Relaxed crystal structures

Ta3C2 (R-3c), relaxed in r2SCAN:
{"group": "R-3c", "cell": {"a": 5.447, "c": 14.926}, "sites": [["Ta", "18e", 0.3262, 0, 0.25], ["C", "12c", 0, 0, 0.1597]]}

Ta3C2 (Fddd), relaxed in r2SCAN:
{"group": "Fddd", "origin": 2, "cell": {"a": 8.872, "b": 6.184, "c": 18.715}, "sites": [["Ta", "16f", 0.125, 0.3736, 0.125], ["Ta", "32h", 0.1197, 0.3759, 0.4566], ["C", "16g", 0.125, 0.125, 0.0434], ["C", "16g", 0.125, 0.125, 0.3735]]}

Ta3C2 (R-3), relaxed in r2SCAN:
{"group": "R-3", "cell": {"a": 5.429, "c": 15.001}, "sites": [["Ta", "18f", 0.3359, -0.0027, 0.2492], ["C", "3a", 0, 0, 0], ["C", "3b", 0, 0, 0.5], ["C", "6c", 0, 0, 0.3273]]}

Nb3C2 (R-3c), relaxed in r2SCAN:
{"group": "R-3c", "cell": {"a": 5.474, "c": 15.048}, "sites": [["Nb", "18e", 0.3244, 0, 0.25], ["C", "12c", 0, 0, 0.159]]}

V3C2 (R-3c), relaxed in PBEsol:
{"group": "R-3c", "cell": {"a": 5.024, "c": 13.704}, "sites": [["V", "18e", 0.3211, 0, 0.25], ["C", "12c", 0, 0, 0.1578]]}

V3C2 (Cmcm), relaxed in PBEsol:
{"group": "Cmcm", "cell": {"a": 2.9, "b": 9.297, "c": 7.055}, "sites": [["V", "4c", 0, 0.4107, 0.25], ["V", "8f", 0, 0.1399, 0.0705], ["C", "4c", 0, 0.7604, 0.25], ["C", "4b", 0, 0.5, 0]]}

V3C2 (R-3c), relaxed in r2SCAN:
{"group": "R-3c", "cell": {"a": 5.061, "c": 13.757}, "sites": [["V", "18e", 0.321, 0, 0.25], ["C", "12c", 0, 0, 0.157]]}
